Relaxed point defects in NiPd3Si4 (Pm)

Each is one defect in a periodic cell, named by the atoms that it adds and removes. Nearby atoms may have rearranged, and its site needn't be the most stable one. Unless it was free, the lattice is the bulk crystal's, which may come from another functional.

One Ni vacancy (Ni7Pd24Si32), relaxed in r2SCAN:
63
Lattice="-5.4892 6.8309 5.9906 10.9784 0 -11.9812 -10.9753 0 -0.0356" pbc="T T T"
Ni 5.507 0 -10.82
Pd 2.764 0 -10.189
Pd 8.274 0 -10.17
Si -0.871 1.61 -9.553
Si 4.582 1.712 -9.524
Si 0.839 0 -8.802
Si 6.406 0 -8.619
Si 0.917 3.416 -8.629
Si 6.411 3.401 -8.643
Pd -2.741 1.698 -7.867
Pd 2.73 1.715 -7.847
Pd -0.025 1.707 -7.099
Pd 5.457 1.717 -7.106
Pd 5.468 5.129 -7.131
Pd -0.029 5.153 -7.126
Si -1.721 0 -6.41
Si 3.749 0 -6.408
Si -1.724 3.415 -6.425
Si 3.759 3.44 -6.407
Si -3.825 1.71 -5.51
Si 1.695 1.706 -5.502
Si -3.804 5.109 -5.51
Si 1.689 5.127 -5.513
Ni -5.466 0 -4.872
Ni 0.032 3.439 -4.856
Ni -5.467 3.496 -4.856
Ni 0.039 0 -4.841
Pd -2.711 0 -4.184
Pd 2.793 0 -4.158
Pd -2.708 3.393 -4.176
Pd 2.782 3.419 -4.167
Si -6.379 1.735 -3.57
Si -6.36 5.221 -3.562
Si -0.886 1.712 -3.548
Si -0.908 5.119 -3.533
Si -4.576 0 -2.677
Si 0.921 3.43 -2.653
Si 0.931 0 -2.637
Si -4.572 3.415 -2.638
Pd -8.236 1.714 -1.882
Pd -2.75 1.689 -1.863
Pd -8.23 5.133 -1.876
Pd -2.76 5.116 -1.857
Pd -5.519 1.678 -1.135
Pd -0.021 1.702 -1.14
Pd -5.515 5.124 -1.109
Pd -0.032 5.114 -1.116
Si -7.241 0 -0.429
Si -1.673 0 -0.387
Si -7.213 3.416 -0.434
Si -1.731 3.391 -0.417
Si -9.293 1.722 0.481
Si -3.8 1.704 0.477
Si -9.314 5.121 0.48
Si -3.794 5.125 0.489
Ni -10.956 3.335 1.134
Ni -5.457 3.392 1.135
Pd -8.197 3.438 1.815
Pd -2.707 3.412 1.824
Si -11.868 5.096 2.421
Si -6.376 5.119 2.443
Pd -13.725 5.117 4.108
Pd -8.239 5.142 4.128
